Relaxed structures from a DFT study of TaNBr3 adsorbed on N-terminated ε-TaN(10-11)

They can include metastable forms and reference structures, such as a clean host or a free molecule. Learned potentials proposed many of the starting structures, and made any amorphous part.

A slab (Br3N49Ta49), relaxed in rev-vdW-DF2 with the first 56 atoms held:
101
Lattice="10.7408 0 0 0 10.4199 0 0 0 27.5" pbc="T T F"
N 3.712 1.023 6
N 9.083 3.628 6
N 3.712 6.233 6
N 9.083 8.838 6
Ta 5.541 0 6.553
Ta 0.17 2.605 6.553
Ta 5.541 5.21 6.553
Ta 0.17 7.815 6.553
Ta 2.224 0 6.961
N 7.594 0.559 6.961
Ta 7.594 2.605 6.961
N 2.224 3.164 6.961
Ta 2.224 5.21 6.961
N 7.594 5.769 6.961
Ta 7.594 7.815 6.961
N 2.224 8.374 6.961
Ta 9.648 0 7.369
Ta 4.277 2.605 7.369
Ta 9.648 5.21 7.369
Ta 4.277 7.815 7.369
N 0.735 1.023 7.922
N 6.106 3.628 7.922
N 0.735 6.233 7.922
N 6.106 8.838 7.922
N 5.292 1.023 8.447
N 10.662 3.628 8.447
N 5.292 6.233 8.447
N 10.662 8.838 8.447
Ta 7.12 0 9
Ta 1.75 2.605 9
Ta 7.12 5.21 9
Ta 1.75 7.815 9
Ta 3.803 0 9.408
N 9.174 0.559 9.408
Ta 9.174 2.605 9.408
N 3.803 3.164 9.408
Ta 3.803 5.21 9.408
N 9.174 5.769 9.408
Ta 9.174 7.815 9.408
N 3.803 8.374 9.408
Ta 0.486 0 9.816
Ta 5.857 2.605 9.816
Ta 0.486 5.21 9.816
Ta 5.857 7.815 9.816
N 2.315 1.023 10.369
N 7.685 3.628 10.369
N 2.315 6.233 10.369
N 7.685 8.838 10.369
N 6.872 1.023 10.894
N 1.501 3.628 10.894
N 6.872 6.233 10.894
N 1.501 8.838 10.894
Ta 8.7 0 11.447
Ta 3.33 2.605 11.447
Ta 8.7 5.21 11.447
Ta 3.33 7.815 11.447
N 0.011 5.777 11.844
Ta 0.01 7.816 11.85
Ta 5.393 10.401 11.85
N 0.008 0.546 11.853
Ta 0.026 2.589 11.865
N 5.377 3.159 11.852
Ta 5.379 5.204 11.858
N 5.39 8.361 11.863
Ta 7.444 2.603 12.267
Ta 2.066 5.218 12.266
Ta 7.442 7.816 12.278
Ta 2.068 10.413 12.257
N 3.904 1.014 12.786
N 9.283 3.629 12.818
N 3.894 6.239 12.807
N 9.259 8.832 12.806
N 3.055 8.827 13.311
N 8.411 1.004 13.352
N 3.047 3.602 13.366
N 8.392 6.189 13.378
Ta 4.965 2.608 13.924
Ta 10.321 5.226 13.892
Ta 4.981 7.814 13.937
Ta 10.33 10.411 13.928
N 1.588 5.86 14.224
Ta 1.512 7.855 14.241
N 1.637 0.532 14.316
Ta 1.544 2.528 14.25
N 6.966 3.187 14.269
Ta 6.816 5.179 14.251
N 6.996 8.4 14.331
Ta 6.869 10.414 14.273
Ta 3.728 0.027 14.592
Ta 9.051 2.6 14.654
Ta 3.675 5.239 14.687
Ta 9.063 7.819 14.676
N 0.022 8.802 15.134
N 5.375 0.98 15.153
N 0.093 3.558 15.214
N 5.339 6.17 15.167
N 9.732 6.186 15.808
Ta 10.317 4.72 16.778
Br 2.404 4.678 16.998
Br 8.42 3.027 17.237
Br 10.503 5.356 19.187

A slab (Br3N49Ta49), relaxed in rev-vdW-DF2 with the first 56 atoms held:
101
Lattice="10.7408 0 0 0 10.4199 0 0 0 27.5" pbc="T T F"
N 3.712 1.023 6
N 9.083 3.628 6
N 3.712 6.233 6
N 9.083 8.838 6
Ta 5.541 0 6.553
Ta 0.17 2.605 6.553
Ta 5.541 5.21 6.553
Ta 0.17 7.815 6.553
Ta 2.224 0 6.961
N 7.594 0.559 6.961
Ta 7.594 2.605 6.961
N 2.224 3.164 6.961
Ta 2.224 5.21 6.961
N 7.594 5.769 6.961
Ta 7.594 7.815 6.961
N 2.224 8.374 6.961
Ta 9.648 0 7.369
Ta 4.277 2.605 7.369
Ta 9.648 5.21 7.369
Ta 4.277 7.815 7.369
N 0.735 1.023 7.922
N 6.106 3.628 7.922
N 0.735 6.233 7.922
N 6.106 8.838 7.922
N 5.292 1.023 8.447
N 10.662 3.628 8.447
N 5.292 6.233 8.447
N 10.662 8.838 8.447
Ta 7.12 0 9
Ta 1.75 2.605 9
Ta 7.12 5.21 9
Ta 1.75 7.815 9
Ta 3.803 0 9.408
N 9.174 0.559 9.408
Ta 9.174 2.605 9.408
N 3.803 3.164 9.408
Ta 3.803 5.21 9.408
N 9.174 5.769 9.408
Ta 9.174 7.815 9.408
N 3.803 8.374 9.408
Ta 0.486 0 9.816
Ta 5.857 2.605 9.816
Ta 0.486 5.21 9.816
Ta 5.857 7.815 9.816
N 2.315 1.023 10.369
N 7.685 3.628 10.369
N 2.315 6.233 10.369
N 7.685 8.838 10.369
N 6.872 1.023 10.894
N 1.501 3.628 10.894
N 6.872 6.233 10.894
N 1.501 8.838 10.894
Ta 8.7 0 11.447
Ta 3.33 2.605 11.447
Ta 8.7 5.21 11.447
Ta 3.33 7.815 11.447
Ta 0.028 2.585 11.847
N 5.385 3.156 11.847
N 0.006 5.762 11.839
N 5.381 8.377 11.841
N 0.017 0.544 11.857
Ta 5.399 5.195 11.856
Ta 0.01 7.809 11.864
Ta 5.394 10.418 11.866
Ta 2.076 0.012 12.274
Ta 7.442 2.601 12.265
Ta 2.061 5.205 12.264
Ta 7.427 7.805 12.292
N 3.9 1.03 12.801
N 9.282 3.62 12.778
N 3.892 6.225 12.783
N 9.254 8.841 12.816
N 8.42 0.992 13.336
N 3.054 3.616 13.339
N 8.442 6.191 13.398
N 3.018 8.819 13.357
Ta 10.372 0.011 13.922
Ta 4.985 2.624 13.922
Ta 10.37 5.199 13.895
Ta 4.888 7.82 13.864
Ta 1.468 7.784 14.249
Ta 6.894 0.03 14.32
N 1.647 0.601 14.327
Ta 1.505 2.607 14.269
N 7.03 3.168 14.321
Ta 6.89 5.156 14.292
N 1.638 5.771 14.331
N 6.943 8.368 14.352
Ta 9.117 2.618 14.578
Ta 3.732 5.231 14.587
Ta 3.728 0.022 14.661
Ta 9.077 7.84 14.691
N 5.392 1.049 15.132
N 0.008 3.592 15.154
N 0.011 8.789 15.16
N 5.396 6.216 15.275
N 4.548 8.89 15.74
Ta 6.022 7.848 16.327
Br 8.365 6.035 16.663
Br 7.859 9.645 16.965
Br 5.255 7.213 18.607

A slab (Br3N49Ta49), relaxed in rev-vdW-DF2 with the first 56 atoms held:
101
Lattice="10.7408 0 0 0 10.4199 0 0 0 27.5" pbc="T T F"
N 3.712 1.023 6
N 9.083 3.628 6
N 3.712 6.233 6
N 9.083 8.838 6
Ta 5.541 0 6.553
Ta 0.17 2.605 6.553
Ta 5.541 5.21 6.553
Ta 0.17 7.815 6.553
Ta 2.224 0 6.961
N 7.594 0.559 6.961
Ta 7.594 2.605 6.961
N 2.224 3.164 6.961
Ta 2.224 5.21 6.961
N 7.594 5.769 6.961
Ta 7.594 7.815 6.961
N 2.224 8.374 6.961
Ta 9.648 0 7.369
Ta 4.277 2.605 7.369
Ta 9.648 5.21 7.369
Ta 4.277 7.815 7.369
N 0.735 1.023 7.922
N 6.106 3.628 7.922
N 0.735 6.233 7.922
N 6.106 8.838 7.922
N 5.292 1.023 8.447
N 10.662 3.628 8.447
N 5.292 6.233 8.447
N 10.662 8.838 8.447
Ta 7.12 0 9
Ta 1.75 2.605 9
Ta 7.12 5.21 9
Ta 1.75 7.815 9
Ta 3.803 0 9.408
N 9.174 0.559 9.408
Ta 9.174 2.605 9.408
N 3.803 3.164 9.408
Ta 3.803 5.21 9.408
N 9.174 5.769 9.408
Ta 9.174 7.815 9.408
N 3.803 8.374 9.408
Ta 0.486 0 9.816
Ta 5.857 2.605 9.816
Ta 0.486 5.21 9.816
Ta 5.857 7.815 9.816
N 2.315 1.023 10.369
N 7.685 3.628 10.369
N 2.315 6.233 10.369
N 7.685 8.838 10.369
N 6.872 1.023 10.894
N 1.501 3.628 10.894
N 6.872 6.233 10.894
N 1.501 8.838 10.894
Ta 8.7 0 11.447
Ta 3.33 2.605 11.447
Ta 8.7 5.21 11.447
Ta 3.33 7.815 11.447
Ta 0.028 2.585 11.847
N 5.385 3.156 11.848
N 0.006 5.762 11.839
N 5.381 8.377 11.841
N 0.017 0.544 11.857
Ta 5.399 5.195 11.857
Ta 0.01 7.809 11.864
Ta 5.394 10.418 11.866
Ta 2.077 0.012 12.275
Ta 7.442 2.601 12.265
Ta 2.062 5.205 12.264
Ta 7.427 7.805 12.292
N 3.9 1.03 12.801
N 9.282 3.62 12.778
N 3.892 6.225 12.783
N 9.254 8.84 12.815
N 8.419 0.991 13.336
N 3.054 3.616 13.339
N 8.441 6.191 13.398
N 3.019 8.819 13.357
Ta 10.371 0.01 13.922
Ta 4.985 2.624 13.922
Ta 10.37 5.199 13.895
Ta 4.888 7.82 13.864
Ta 1.469 7.784 14.249
Ta 6.893 0.029 14.321
N 1.646 0.601 14.327
Ta 1.505 2.607 14.269
N 7.031 3.167 14.322
Ta 6.89 5.155 14.292
N 1.638 5.771 14.331
N 6.944 8.367 14.352
Ta 9.117 2.618 14.578
Ta 3.731 5.231 14.588
Ta 3.728 0.022 14.661
Ta 9.076 7.839 14.69
N 5.392 1.049 15.133
N 0.007 3.592 15.154
N 0.011 8.789 15.16
N 5.396 6.216 15.275
N 4.55 8.891 15.739
Ta 6.023 7.849 16.328
Br 8.367 6.036 16.664
Br 7.858 9.644 16.965
Br 5.252 7.209 18.606
